Relaxed surfaces of GaMn22B6 (Fm-3m)

Miller indices refer to the conventional cell with roughly a = 10.9 Å. A slab's termination, or an adsorbate's site, needn't be the most stable one. Unless it was free, the lattice is the bulk crystal's, which may come from another functional.

A (111) slab (12 B, 2 Ga and 44 Mn atoms, net moment 15.7 μB), relaxed in r2SCAN with the first 23 atoms held:
58
Lattice="7.6598 0 0 -3.766 6.6962 0 0 0 25.8769" pbc="T T F"
Mn -1.782 3.433 11.045
Mn 1.835 3.428 10.98
Mn 0.062 6.566 11.043
Mn 1.333 0.815 11.319
Mn 6.355 0.776 11.282
Mn 3.856 5.186 11.322
B 0.007 2.584 11.599
B -1.653 5.471 11.579
B 1.707 5.4 11.675
Mn 3.872 2.238 11.853
Mn 0.001 4.495 12.486
Mn 2.644 0.02 13.429
Mn -1.236 2.309 13.429
Mn 1.348 2.361 13.391
Mn 5.149 4.365 13.425
Ga -3.754 6.693 13.437
Mn 1.308 6.668 13.415
Mn 2.594 4.408 13.459
Mn 3.82 2.228 14.322
Mn 0.038 4.468 15.002
B 5.462 1.281 15.119
B 2.198 1.228 15.228
B 3.887 4.11 15.243
Ga 3.907 2.317 6.767
Mn 2.664 0.034 7.142
Mn 1.269 2.283 7.143
Mn -2.433 4.629 7.098
Mn -1.191 2.322 7.173
Mn 2.664 4.574 7.228
Mn 1.377 6.653 7.158
Mn 0.042 4.5 7.961
Mn 0.012 0.037 8.706
B 1.658 3.558 8.903
B -1.617 3.51 8.998
B 0.089 6.378 9.016
Mn 2.535 1.477 9.273
Mn 5.132 1.47 9.302
Mn 3.883 3.781 9.281
Mn 0.016 2.384 9.531
Mn -1.766 5.537 9.518
Mn 1.855 5.537 9.566
Mn 0.04 1.544 15.568
Mn -2.447 5.878 15.584
Mn 2.544 5.867 15.563
Mn 3.848 0.101 15.826
Mn 2.014 3.29 15.804
Mn 5.675 3.252 15.828
Mn 5.669 1.148 17.247
Mn 2.07 1.148 17.346
Mn 3.9 4.29 17.353
Mn -1.274 5.216 17.714
Mn 0.019 2.886 17.752
Mn 1.386 5.241 17.78
B 3.894 0.311 17.914
B 5.529 3.111 17.911
B 2.2 3.183 17.926
Mn 3.877 6.68 17.952
Mn 3.884 2.194 18.912

A (111) slab (12 B, 2 Ga and 44 Mn atoms, net moment 14.7 μB), relaxed in r2SCAN with the first 23 atoms held:
58
Lattice="7.6598 0 0 -3.766 6.6962 0 0 0 25.9184" pbc="T T F"
B -1.653 5.471 10.648
B 0.007 2.584 10.668
B 1.707 5.4 10.744
Mn 3.872 2.238 10.922
Mn 0.001 4.495 11.555
Mn 2.644 0.02 12.498
Mn -1.236 2.309 12.498
Mn 1.348 2.361 12.46
Mn 2.594 4.408 12.527
Mn 5.149 4.365 12.494
Ga -3.754 6.693 12.506
Mn 1.308 6.668 12.484
Mn 3.82 2.228 13.391
Mn 0.038 4.468 14.071
B 5.462 1.281 14.188
B 2.198 1.228 14.297
B 3.887 4.11 14.312
Mn 0.034 1.537 14.641
Mn 2.558 5.871 14.621
Mn -2.456 5.885 14.659
Mn 2.047 3.259 14.847
Mn 3.847 0.107 14.873
Mn 5.668 3.254 14.891
Mn 0.063 4.472 6.969
Mn 7.623 0.029 7.967
B -1.577 3.497 8.016
B 1.73 3.503 7.968
B 0.095 6.377 8.015
Mn 2.491 1.478 8.216
Mn 5.095 1.516 8.227
Mn 3.855 3.816 8.222
Mn 0.039 2.369 8.568
Mn -1.743 5.525 8.556
Mn 1.859 5.522 8.592
Mn -1.786 3.423 10.095
Mn 1.86 3.417 10.108
Mn 0.068 6.58 10.101
Mn 1.339 0.807 10.37
Mn 6.316 0.8 10.362
Mn 3.861 5.177 10.36
Mn 5.664 1.137 16.297
Mn 2.033 1.172 16.375
Mn 3.876 4.283 16.382
Mn 0.032 2.98 16.635
Mn -1.227 5.189 16.616
Mn 1.388 5.254 16.723
B 3.838 0.32 16.9
B 2.179 3.197 16.891
B 5.529 3.084 16.982
Mn -3.717 6.647 17.235
Mn 3.824 2.2 17.908
Mn 1.307 2.117 18.74
Mn 5.166 4.349 18.71
Mn -1.214 6.669 18.692
Mn 5.051 0.032 18.808
Mn 6.432 2.028 18.793
Mn 2.69 4.383 18.797
Ga 0.05 4.393 19.141

A (110) slab (18 B, 3 Ga and 66 Mn atoms, net moment 25.9 μB), relaxed in r2SCAN with the first 29 atoms held:
87
Lattice="7.6826 0 0 -0.0802 10.8657 0 0 0 24.6506" pbc="T T F"
Mn 1.962 1.304 11.014
Mn 5.592 1.338 11.006
Mn 7.631 2.733 11.038
Ga 3.746 5.444 11.032
Mn 6.373 5.412 10.999
Mn 7.562 8.166 11.009
Mn 1.916 9.643 10.981
Mn 5.519 9.613 11.037
B 3.748 2.362 11.053
Mn 1.108 5.499 11.055
B 3.697 8.544 11.058
Mn 7.566 10.854 12.247
Mn 5.078 3.583 12.332
Mn 4.998 7.319 12.323
Mn 2.406 3.604 12.37
Mn 2.397 7.283 12.352
B 2.156 0.063 12.642
B 5.486 0.101 12.644
Mn 3.773 1.317 12.847
Mn 3.745 9.657 12.832
Mn 7.567 4.195 13.069
Mn 7.579 6.786 13.058
B 1.504 5.454 13.247
B 5.949 5.537 13.153
Mn 1.224 9.031 13.498
Mn 6.231 9.024 13.54
Mn 1.223 1.906 13.551
Mn 6.292 1.896 13.592
Mn 3.691 5.518 13.67
Ga 0.062 0.056 7.026
Mn 1.623 4.088 7.009
Mn 5.95 4.092 7.005
Mn 5.839 6.859 7.022
Mn 1.595 6.801 7.065
Mn 2.539 10.817 7.162
Mn 5.032 10.793 7.159
Mn 3.762 2.733 7.282
B 7.552 7.936 7.331
Mn 3.7 8.151 7.339
B 7.615 2.924 7.36
Mn 3.777 5.406 8.179
Mn 6.295 1.746 8.376
Mn 1.245 9.055 8.443
Mn 1.246 1.834 8.489
Mn 6.316 9.084 8.503
B 5.957 5.481 8.745
B 1.663 5.503 8.774
Mn 7.586 6.699 9.042
Mn 7.645 4.202 9.052
Mn 3.801 1.315 9.182
Mn 3.755 9.607 9.229
B 2.174 0.05 9.335
B 5.36 10.862 9.418
Mn 5.15 3.576 9.628
Mn 2.467 3.591 9.696
Mn 2.446 7.316 9.712
Mn 5.093 7.314 9.707
Mn 7.638 0.038 9.805
Mn 2.534 0.026 14.817
Mn 5.732 4.203 14.822
Ga 7.591 0.037 14.877
Mn 4.924 0.093 14.873
Mn 3.683 2.767 14.864
B 7.523 3.132 14.925
Mn 1.67 4.222 14.895
Mn 1.713 6.806 14.864
Mn 5.737 6.764 14.855
B 7.518 7.865 14.888
Mn 3.732 8.203 14.878
Mn 1.177 1.909 16.13
Mn 3.713 5.371 16.166
Mn 1.194 9.036 16.247
Mn 6.198 1.867 16.272
Mn 6.178 9.156 16.252
B 1.518 5.538 16.506
B 5.887 5.479 16.454
Mn 7.534 4.18 16.778
Mn 7.482 6.837 16.774
B 2.031 0.104 16.9
Mn 3.674 1.417 17.022
B 5.362 0.118 17.097
Mn 3.663 9.614 17.147
Mn 4.947 7.27 17.411
Mn 2.324 3.672 17.475
Mn 5.06 3.676 17.523
Mn 7.633 0.116 17.616
Mn 2.366 7.186 17.565

A (100) slab (12 B, 2 Ga and 44 Mn atoms, net moment 18.1 μB), relaxed in r2SCAN with the first 24 atoms held:
58
Lattice="7.6598 0 0 0.0473 7.6596 0 0 0 24.0029" pbc="T T F"
Mn 3.82 2.024 10.051
Mn 2.047 3.808 10.051
Mn 5.668 3.84 10.081
Mn 3.875 5.644 10.081
Mn 2.644 0.018 11.337
B 5.462 2.126 11.284
Mn 0.034 2.644 11.337
B 2.16 5.449 11.284
Ga 0.012 0.012 11.361
B 2.198 2.184 11.391
Mn 7.67 5.074 11.368
B 5.52 5.486 11.398
Mn 5.121 7.638 11.368
Mn 3.847 2.007 12.639
Mn 2.031 3.835 12.639
Mn 5.648 3.779 12.605
Mn 3.814 5.625 12.605
Mn 6.407 6.368 13.238
Mn 1.31 1.302 13.264
Mn 6.324 1.263 13.254
Mn 1.302 6.316 13.254
B 3.82 3.797 13.652
Mn 3.804 0.002 14.081
Mn 0.026 3.803 14.081
Mn 1.976 0.015 6.98
Mn 5.706 0.026 7.02
Mn 0.027 1.976 6.98
Mn 0.061 5.705 7.02
Mn 2.649 2.633 7.623
Mn 5.196 2.552 7.696
Mn 5.131 5.099 7.738
Mn 2.584 5.18 7.696
B 0.007 0.007 8.031
Mn 7.678 3.842 8.756
Mn 3.889 7.655 8.756
B 3.884 3.86 9.007
Mn 1.344 1.336 9.364
Mn 6.427 1.334 9.436
Mn 1.373 6.418 9.436
Mn 6.396 6.357 9.446
B 0 0 14.633
Mn 2.548 2.532 14.89
Mn 5.133 2.576 14.894
Mn 2.607 5.117 14.894
Mn 5.12 5.088 14.853
Mn 7.607 1.804 15.62
Mn 7.641 5.787 15.629
Mn 1.851 7.596 15.62
Mn 5.834 7.605 15.629
B 5.919 1.643 16.624
B 1.68 5.909 16.624
B 1.641 1.631 16.669
B 5.948 5.911 16.684
Mn 3.779 1.271 16.824
Mn 1.295 3.771 16.824
Mn 6.386 3.774 16.92
Mn 3.813 6.362 16.92
Ga 3.832 3.809 16.989
